Relaxed structures: Pna21 ZnCl2(110) on Pnma SrCaGe(101)

2 cells of ZnCl2(110) on 2 of SrCaGe(101), with [1-10] along [010]; the film is strained by +0.6% and −0.2% in the plane and +0.1% along its normal. The learned potential PET-MAD placed the film on the substrate, for up to three pairs of terminations. DFT then relaxed up to 6 Å on each side of the interface, with the rest of the substrate held and the rest of the film rigid, and the same atoms of each slab alone.

The interface (32 Ca, 64 Cl, 32 Ge, 32 Sr and 32 Zn atoms), relaxed in r2SCAN+rVV10:
192
Lattice="9.8453 0 0 0 12.1871 0 0 0 56" pbc="T T F"
Sr 3.701 10.881 6.521
Sr 8.624 10.881 6.521
Ge 1.232 0.916 7.009
Ge 6.155 0.916 7.009
Sr 1.228 4.001 7.016
Sr 6.151 4.001 7.016
Ca 3.688 7.086 7.339
Ca 8.61 7.086 7.339
Ge 1.225 8.584 7.903
Ge 6.147 8.584 7.903
Ca 3.694 1.687 8.349
Ca 8.617 1.687 8.349
Ge 3.69 4.643 9.324
Ge 8.613 4.643 9.324
Ca 1.236 11.292 9.268
Ca 6.158 11.292 9.268
Ca 1.23 6.311 9.975
Ca 6.153 6.311 9.975
Sr 3.693 8.887 10.547
Sr 8.616 8.887 10.547
Sr 1.232 2.481 10.757
Sr 6.154 2.481 10.757
Ge 3.694 12.121 10.876
Ge 8.617 12.121 10.876
Sr 3.692 5.256 12.679
Sr 8.615 5.256 12.679
Ge 1.231 7.857 12.699
Ge 6.153 7.857 12.699
Sr 1.231 11.118 12.939
Sr 6.153 11.118 12.939
Ca 3.692 1.522 13.408
Ca 8.615 1.522 13.408
Ge 1.231 3.21 13.982
Ge 6.153 3.21 13.982
Ca 3.692 8.628 14.306
Ca 8.615 8.628 14.306
Ca 1.231 6.03 15.196
Ca 6.153 6.03 15.196
Ge 3.692 11.447 15.52
Ge 8.615 11.447 15.52
Ca 1.231 0.948 16.094
Ca 6.153 0.948 16.094
Sr 3.692 3.54 16.563
Sr 8.615 3.54 16.563
Ge 3.692 6.8 16.803
Ge 8.615 6.8 16.803
Sr 1.231 9.402 16.824
Sr 6.153 9.402 16.824
Ge 1.231 2.489 18.749
Ge 6.153 2.489 18.749
Sr 3.692 12.074 18.729
Sr 8.615 12.074 18.729
Sr 1.231 5.749 18.989
Sr 6.153 5.749 18.989
Ca 3.692 8.34 19.459
Ca 8.615 8.34 19.459
Ge 1.231 10.028 20.032
Ge 6.153 10.028 20.032
Ca 3.692 3.259 20.357
Ca 8.615 3.259 20.357
Ca 1.231 0.661 21.246
Ca 6.153 0.661 21.246
Ge 3.692 6.078 21.57
Ge 8.615 6.078 21.57
Ca 1.231 7.766 22.144
Ca 6.153 7.766 22.144
Sr 3.692 10.358 22.613
Sr 8.615 10.358 22.613
Ge 3.692 1.431 22.854
Ge 8.615 1.431 22.854
Sr 1.231 4.033 22.874
Sr 6.153 4.033 22.874
Sr 8.537 6.756 24.711
Ge 1.133 9.359 24.668
Ge 6.224 9.295 24.776
Sr 3.73 6.724 24.945
Sr 1.306 0.452 25.031
Sr 6.075 0.486 25.058
Ca 8.644 2.994 25.517
Ca 3.703 3.105 25.77
Ge 6.27 4.604 26.137
Ca 3.651 10.12 26.13
Ca 8.608 10.312 26.276
Ge 1.173 4.666 26.41
Ca 1.132 7.642 27.133
Ca 6.135 7.369 27.374
Ge 3.702 0.588 27.493
Ge 8.621 0.988 27.566
Ge 3.642 8.264 28.285
Ca 1.437 2.166 28.421
Ca 5.937 2.235 28.513
Sr 8.625 4.921 28.576
Ge 8.571 8.806 28.805
Sr 5.659 10.506 28.966
Zn 8.693 11.343 29.043
Sr 1.863 10.568 29.343
Sr 2.918 5.914 29.924
Cl 5.99 4.885 30.107
Cl 6.552 0.413 30.73
Cl 2.398 3.097 30.917
Zn 8.98 8.427 31.06
Cl 0.03 5.778 31.241
Cl 0.142 11.921 31.425
Cl 1.906 8.614 31.515
Cl 5.607 9.376 32.043
Zn 5.87 4.931 32.411
Zn 5.674 11.671 32.603
Cl 3.439 12.086 32.66
Zn 3.295 2.193 32.783
Cl 5.526 2.746 32.794
Cl 3.853 6.056 32.796
Zn 3.711 8.4 32.798
Cl 9.205 2.767 33.112
Cl 8.902 8.948 33.304
Zn 9.357 4.893 33.409
Zn 9.213 11.203 33.423
Cl 7.299 5.982 33.715
Cl 7.177 12.004 34.192
Cl 2.68 2.848 34.842
Cl 2.91 9.082 34.781
Cl 0.707 5.894 35.086
Cl 0.733 11.926 35.109
Cl 6.354 2.88 35.941
Cl 6.354 8.973 35.941
Zn 4.25 2.121 36.348
Zn 4.25 8.215 36.348
Cl 4.3 5.939 36.396
Cl 4.3 12.033 36.396
Cl 9.828 2.897 37.105
Cl 9.828 8.99 37.105
Zn 0.024 5.173 37.17
Zn 0.024 11.266 37.17
Zn 7.742 2.123 37.562
Cl 7.783 5.938 37.63
Zn 7.742 8.216 37.562
Cl 7.783 12.032 37.63
Cl 3.46 2.89 38.332
Cl 3.46 8.983 38.332
Zn 3.519 5.167 38.384
Zn 3.519 11.26 38.384
Cl 1.418 5.922 38.794
Cl 1.418 12.016 38.794
Cl 6.999 2.882 39.57
Cl 6.999 8.976 39.57
Cl 4.878 5.929 40.031
Cl 4.878 12.022 40.031
Cl 0.613 2.88 40.81
Cl 0.613 8.973 40.81
Zn 8.354 2.121 41.217
Zn 8.354 8.215 41.217
Cl 8.405 5.939 41.266
Cl 8.405 12.033 41.266
Cl 4.087 2.897 41.975
Zn 4.128 5.173 42.039
Cl 4.087 8.99 41.975
Zn 4.128 11.266 42.039
Zn 2.002 2.123 42.431
Zn 2.002 8.216 42.431
Cl 2.042 5.938 42.499
Cl 2.042 12.032 42.499
Cl 7.564 2.89 43.202
Cl 7.564 8.983 43.202
Zn 7.623 5.167 43.253
Zn 7.623 11.26 43.253
Cl 5.522 5.922 43.664
Cl 5.522 12.016 43.664
Cl 1.219 2.819 44.453
Cl 1.219 8.912 44.453
Cl 8.909 5.933 44.971
Cl 8.909 12.026 44.971
Cl 4.734 2.839 45.641
Cl 4.734 8.932 45.641
Zn 2.684 2.08 46.025
Zn 2.684 8.174 46.025
Cl 2.773 5.875 46.113
Cl 2.773 11.969 46.113
Cl 8.033 3.021 46.952
Zn 7.963 5.284 46.958
Cl 8.033 9.115 46.952
Zn 7.963 11.377 46.958
Cl 6.009 0.03 47.541
Cl 6.009 6.124 47.541
Zn 5.916 2.361 47.619
Zn 1.432 4.926 47.57
Zn 5.916 8.454 47.619
Zn 1.432 11.02 47.57
Cl 1.746 2.791 47.995
Cl 1.746 8.884 47.995
Cl 9.588 5.945 48.516
Cl 9.588 12.039 48.516
Cl 5.031 3.096 49.419
Cl 5.031 9.19 49.419

The strained slab of Pna21 ZnCl2(110) alone (64 Cl and 32 Zn atoms), relaxed in r2SCAN+rVV10:
96
Lattice="9.8453 0 0 0 12.1871 0 0 0 33.6" pbc="T T F"
Cl 6.984 6.327 7.209
Cl 7.593 0.982 7.624
Cl 1.723 2.681 7.978
Cl 2.454 9.049 8.009
Zn 9.606 1.638 8.631
Cl 0.472 5.847 8.597
Cl 6.06 9.653 8.677
Cl 0.586 11.699 8.749
Cl 5.376 3.34 8.808
Zn 6.006 5.562 8.953
Zn 0.868 7.963 9.068
Zn 6.295 11.952 9.077
Cl 4.088 0.176 9.419
Zn 3.451 2.39 9.492
Zn 4.205 8.734 9.547
Cl 4.039 6.476 9.738
Cl 9.076 2.799 10.504
Zn 9.286 5.07 10.501
Cl 9.28 8.807 10.531
Zn 9.443 11.072 10.669
Cl 7.239 5.867 10.913
Cl 7.401 11.961 11.071
Cl 3.181 9.267 11.547
Cl 2.904 2.939 11.637
Cl 0.852 5.895 12.11
Cl 0.948 12.04 12.197
Cl 6.392 2.97 12.913
Cl 6.392 9.064 12.913
Zn 4.287 2.212 13.319
Zn 4.287 8.306 13.319
Cl 4.338 6.03 13.368
Cl 4.338 12.123 13.368
Cl 0.02 2.987 14.077
Zn 0.061 5.263 14.142
Cl 0.02 9.081 14.077
Zn 0.061 11.357 14.142
Zn 7.78 2.213 14.533
Zn 7.78 8.307 14.533
Cl 7.821 6.029 14.601
Cl 7.821 12.123 14.601
Cl 3.497 2.981 15.304
Cl 3.497 9.074 15.304
Zn 3.557 5.257 15.355
Zn 3.557 11.351 15.355
Cl 1.456 6.013 15.766
Cl 1.456 12.107 15.766
Cl 7.037 2.973 16.541
Cl 7.037 9.066 16.541
Cl 4.916 6.019 17.003
Cl 4.916 12.113 17.003
Cl 0.651 2.97 17.782
Cl 0.651 9.064 17.782
Zn 8.392 2.212 18.189
Cl 8.442 6.03 18.237
Zn 8.392 8.306 18.189
Cl 8.442 12.123 18.237
Cl 4.125 2.987 18.946
Cl 4.125 9.081 18.946
Zn 4.165 5.263 19.011
Zn 4.165 11.357 19.011
Zn 2.039 2.213 19.403
Zn 2.039 8.307 19.403
Cl 2.08 6.029 19.471
Cl 2.08 12.123 19.471
Cl 7.602 2.981 20.174
Zn 7.661 5.257 20.225
Cl 7.602 9.074 20.174
Zn 7.661 11.351 20.225
Cl 5.56 6.013 20.635
Cl 5.56 12.107 20.635
Cl 1.257 2.909 21.425
Cl 1.257 9.003 21.425
Cl 8.947 6.024 21.943
Cl 8.947 12.117 21.943
Cl 4.772 2.929 22.613
Cl 4.772 9.023 22.613
Zn 2.721 2.171 22.996
Zn 2.721 8.264 22.996
Cl 2.81 5.966 23.084
Cl 2.81 12.059 23.084
Cl 8.071 3.112 23.923
Zn 8.001 5.374 23.93
Cl 8.071 9.205 23.923
Zn 8.001 11.468 23.93
Cl 6.047 0.121 24.513
Zn 1.47 5.017 24.541
Cl 6.047 6.214 24.513
Zn 1.47 11.11 24.541
Zn 5.954 2.451 24.591
Zn 5.954 8.545 24.591
Cl 1.784 2.881 24.967
Cl 1.784 8.975 24.967
Cl 9.626 6.036 25.488
Cl 9.626 12.129 25.488
Cl 5.069 3.187 26.391
Cl 5.069 9.281 26.391
